Relaxed surfaces of ZrY2N3 (P63/mmc)

Miller indices refer to the conventional cell with roughly a = 3.3 Å, c = 17.1 Å. A slab's termination, or an adsorbate's site, needn't be the most stable one. Unless it was free, the lattice is the bulk crystal's, which may come from another functional.

A (10-10) slab (24 N, 16 Y and 8 Zr atoms, net moment 0.4 μB), relaxed in r2SCAN:
48
Lattice="3.3483 0 0 0 16.8798 0 0 0 29.7986" pbc="T T F"
Zr 0 12.66 8.054
N 1.674 11.292 8.643
N 1.674 14.028 8.643
Y 0 9.87 9.615
Y 0 15.45 9.615
N 1.674 8.466 10.556
N 1.674 16.854 10.556
Zr 1.674 12.66 10.653
Y 0 1.375 11.498
Y 0 7.065 11.498
N 0 11.257 11.529
N 0 14.063 11.529
N 1.674 2.803 12.55
N 1.674 5.637 12.55
Y 1.674 9.874 12.495
Y 1.674 15.446 12.495
Zr 0 4.22 13.329
N 0 0.04 13.405
N 0 8.4 13.405
Zr 0 12.66 13.455
Y 1.674 1.439 14.417
Y 1.674 7.001 14.417
N 1.674 11.322 14.457
N 1.674 13.998 14.457
N 0 2.882 15.342
N 0 5.558 15.342
Y 0 9.879 15.382
Y 0 15.441 15.382
Zr 1.674 4.22 16.344
N 1.674 8.479 16.393
N 1.674 16.84 16.393
Zr 1.674 12.66 16.469
N 0 11.243 17.249
N 0 14.077 17.249
Y 0 1.434 17.303
Y 0 7.006 17.303
N 1.674 2.817 18.269
N 1.674 5.623 18.269
Y 1.674 9.815 18.301
Y 1.674 15.505 18.301
Zr 0 4.22 19.146
N 0 0.026 19.243
N 0 8.414 19.243
Y 1.674 1.43 20.184
Y 1.674 7.01 20.184
N 0 2.852 21.156
N 0 5.588 21.156
Zr 1.674 4.22 21.745

A (10-11) slab (24 N, 16 Y and 8 Zr atoms, net moment 0.7 μB), relaxed in r2SCAN with the first 20 atoms held:
48
Lattice="3.3483 0 0 1.6741 17.1271 0 0 0 28.6402" pbc="T T F"
Zr 3.348 3.177 11.937
Y 1.674 8.907 11.94
Y 1.674 0.262 12.417
N 3.348 7.336 12.651
Y 1.674 14.411 12.886
Y 1.674 5.765 13.362
Zr 3.348 11.495 13.366
N 3.348 1.513 13.612
N 3.348 4.186 14.072
N 1.674 9.995 14.089
N 3.348 15.654 14.08
N 1.674 12.668 14.548
Zr 1.674 2.686 14.795
Y 3.348 8.416 14.798
Y 1.674 16.898 15.275
N 1.674 6.845 15.509
Y 3.348 13.92 15.744
Y 3.348 5.274 16.22
Zr 1.674 11.004 16.224
N 1.674 1.022 16.47
Zr 3.348 12.44 8.042
N 1.674 11.001 8.392
N 1.674 13.665 8.868
Y 3.348 9.384 9.088
N 1.674 7.954 9.786
Y 3.348 14.969 10.063
Y 3.348 6.286 10.495
Zr 1.674 11.986 10.582
N 3.348 10.461 11.232
N 1.674 2.197 11.342
N 1.674 4.949 11.274
N 1.674 16.003 11.252
N 3.348 13.178 11.704
N 3.348 9.464 16.847
N 1.674 3.743 16.961
N 1.674 15.122 17.028
N 3.348 12.29 17.375
Zr 3.348 2.205 17.609
Y 1.674 7.908 17.64
Y 3.348 16.423 18.12
N 3.348 6.332 18.367
Y 1.674 13.419 18.581
Y 1.674 4.817 19.058
N 3.348 0.449 19.43
N 3.348 3.201 19.83
N 3.348 14.74 19.909
Zr 1.674 1.814 20.225
Y 1.674 15.838 20.943

A (10-12) slab (24 N, 16 Y and 8 Zr atoms, net moment 2.8 μB), relaxed in r2SCAN:
48
Lattice="3.3483 0 0 0 17.8483 0 0 0 26.2833" pbc="T T F"
Y 0 13.967 7.701
Zr 1.674 10.878 7.972
N 0 9.475 8.128
Y 1.674 7.765 8.617
N 1.674 14.842 8.87
N 0 6.252 9.048
N 0 12.066 8.987
Y 1.674 4.522 9.455
N 0 0.338 9.554
N 0 3.047 9.977
Y 0 16.123 10.234
Zr 1.674 1.251 10.279
Y 1.674 13.032 10.445
Zr 0 10.084 10.511
N 1.674 8.48 10.895
Y 0 6.846 11.353
N 1.674 5.18 11.745
N 0 14.065 11.739
N 1.674 11.046 11.847
N 1.674 17.045 11.762
Y 0 3.522 12.189
N 1.674 1.79 12.605
Zr 0 0.179 13.064
Y 1.674 15.115 13.068
Zr 1.674 9.189 13.219
Y 0 12.101 13.216
N 0 7.579 13.678
Y 1.674 5.846 14.094
N 0 16.17 14.436
N 0 4.189 14.538
N 0 10.171 14.522
N 1.674 13.151 14.544
Y 1.674 2.523 14.93
N 0 0.889 15.388
Y 0 14.185 15.839
Zr 1.674 17.133 15.773
Zr 0 8.117 16.004
Y 1.674 11.094 16.049
N 1.674 6.321 16.306
N 1.674 9.03 16.73
Y 0 4.847 16.828
N 1.674 3.116 17.235
N 1.674 15.151 17.296
N 0 12.374 17.413
Y 0 1.603 17.666
N 1.674 17.742 18.155
Zr 0 16.339 18.311
Y 1.674 13.25 18.582

A (1 1 -2 12) slab (60 N, 40 Y and 20 Zr atoms, net moment 1.4 μB), relaxed in r2SCAN:
120
Lattice="5.7994 0 0 0 26.2398 0 0 0 25.0701" pbc="T T F"
Y 0.959 11.574 7.653
Y 4.84 24.694 7.653
N 5.693 0.51 7.754
Y 0.838 2.699 7.774
N 1.726 4.858 7.84
N 2.055 8.741 7.773
N 0.106 13.63 7.754
Y 4.961 15.819 7.774
N 4.074 17.978 7.84
N 3.744 21.861 7.773
Zr 2.738 6.848 7.949
Zr 3.062 19.968 7.949
N 4.649 7.321 8.715
Y 3.697 9.995 8.742
N 2.75 12.137 8.728
N 1.151 20.441 8.715
Y 2.103 23.115 8.742
N 3.049 25.256 8.728
Y 3.933 1.341 8.892
N 4.87 3.494 8.86
Y 1.866 14.46 8.892
N 0.93 16.614 8.86
Zr 0.012 5.497 9.002
Zr 5.788 18.617 9.002
N 5.732 10.877 9.567
N 0.068 23.997 9.567
Y 0.864 8.692 9.749
Y 4.936 21.812 9.749
Y 1.044 0.021 9.754
N 1.917 2.218 9.764
Y 4.756 13.141 9.754
N 3.883 15.338 9.764
Zr 2.875 4.264 9.938
N 1.887 6.503 9.912
Zr 2.924 17.383 9.938
N 3.912 19.623 9.912
N 2.863 9.595 10.799
N 2.937 22.715 10.799
N 4.873 0.889 10.926
Y 1.882 11.84 10.93
N 0.927 14.009 10.926
Y 3.918 24.96 10.93
Zr 0.033 3.027 10.999
N 4.827 5.169 11.011
Y 3.844 7.358 10.972
Zr 5.766 16.147 10.999
N 0.973 18.289 11.011
Y 1.956 20.478 10.972
N 5.784 8.308 11.947
N 3.819 12.729 11.95
N 0.016 21.428 11.947
N 1.981 25.849 11.95
Zr 2.933 1.721 12.044
N 1.975 3.889 12.017
Y 4.792 10.557 11.968
Zr 2.866 14.84 12.044
N 3.825 17.009 12.017
Y 1.007 23.677 11.968
Y 0.986 6.078 12.056
Y 4.814 19.198 12.056
Zr 0.034 0.468 13.026
Y 1.914 9.23 13.015
Zr 5.766 13.588 13.026
Y 3.886 22.35 13.015
N 4.88 2.579 13.121
Y 3.907 4.752 13.102
N 2.915 7 13.123
N 0.925 11.419 13.053
N 0.919 15.699 13.121
Y 1.892 17.872 13.102
N 2.884 20.12 13.123
N 4.874 24.539 13.053
N 1.973 1.299 14.144
Y 1.018 3.468 14.14
Y 4.855 7.951 14.098
N 3.873 10.139 14.059
Zr 2.867 12.281 14.071
N 3.826 14.419 14.144
Y 4.782 16.588 14.14
Y 0.944 21.071 14.098
N 1.927 23.259 14.059
Zr 2.933 25.401 14.071
N 0.037 5.714 14.271
N 5.763 18.833 14.271
Zr 0.025 11.045 15.132
Zr 5.775 24.165 15.132
N 1.013 8.805 15.158
N 4.787 21.925 15.158
Y 3.944 2.168 15.316
Y 2.036 6.616 15.321
N 0.983 13.09 15.306
Y 1.856 15.288 15.316
Y 3.763 19.736 15.321
N 4.817 26.21 15.306
N 2.967 4.431 15.503
N 2.832 17.551 15.503
Zr 2.888 9.811 16.068
Zr 2.911 22.931 16.068
Y 1.033 0.848 16.178
N 3.829 11.814 16.21
Y 4.766 13.968 16.178
N 1.97 24.934 16.21
N 0.15 3.172 16.342
Y 5.002 5.313 16.328
N 5.65 16.292 16.342
Y 0.797 18.433 16.328
N 4.051 7.987 16.355
N 1.749 21.107 16.355
Zr 0.162 8.46 17.121
Zr 5.638 21.58 17.121
N 1.174 10.45 17.23
N 4.625 23.57 17.23
N 2.793 1.679 17.316
N 0.845 6.568 17.297
Y 2.061 12.609 17.296
N 3.006 14.799 17.316
N 4.955 19.687 17.297
Y 3.738 25.729 17.296
Y 1.941 3.734 17.417
Y 3.859 16.854 17.417
